RbWN2F (P4/mmm)

The formula and the starting structure were drawn at random, so another structure may well be more stable.

Method
r2SCAN: meta-GGA DFT (VASP), gave the structure
PBE: plane-wave DFT (Quantum ESPRESSO), relaxed for itself
PET-MAD-S 1.6: machine-learned potential, relaxed for itself

Computing times, on virtual CPUs of a shared server
Method | k-points | One run
r2SCAN (VASP) | 10×10×9 | not given
r2SCAN (GPAW) | 10×10×9 | not given
PBE (Quantum ESPRESSO) | 10×10×9 | 85 s on 2 CPUs
r2SCAN (Quantum ESPRESSO) | 10×10×9 | 6.7 min on 6 CPUs
PET-MAD-S 1.6 | n/a | under 1 s on 1 CPU
One run is the wall time to compute the 5-atom cell from scratch, at fixed geometry with those k-points, plus any analysis of its bands, orbitals and charges, which differs between methods.

The density of states is a broadened average over interpolated bands, and can be 20% or more from the value at the Fermi level itself.

Structure
data_RbWN2F
_symmetry_space_group_name_H-M 'P4/mmm'
_symmetry_Int_Tables_number 123
_cell_length_a 3.96
_cell_length_b 3.96
_cell_length_c 4.383
_cell_angle_alpha 90
_cell_angle_beta 90
_cell_angle_gamma 90
loop_
_atom_site_label
_atom_site_fract_x
_atom_site_fract_y
_atom_site_fract_z
N1 0 0.5 0
F1 0 0 0.5
Rb1 0.5 0.5 0.5
W1 0 0 0

Stability
At 0 K, PET-MAD-S 1.6 finds it unstable, with imaginary vibration at the zone centre (down to 548i cm⁻¹).

Properties
Method | Formation energy (eV/atom) | Volume per atom (Å³) | Bulk modulus (GPa) | Density of states at E_F (states/eV per atom)
r2SCAN | −0.892 | 13.74 | n/a | 0.32
PBE | −0.697 | 14.03 | n/a | 0.34
PET-MAD-S 1.6 | −0.935 | 13.56 | 151 | n/a

It has no band gap in r2SCAN, and the states at the Fermi level are mainly W d and N p.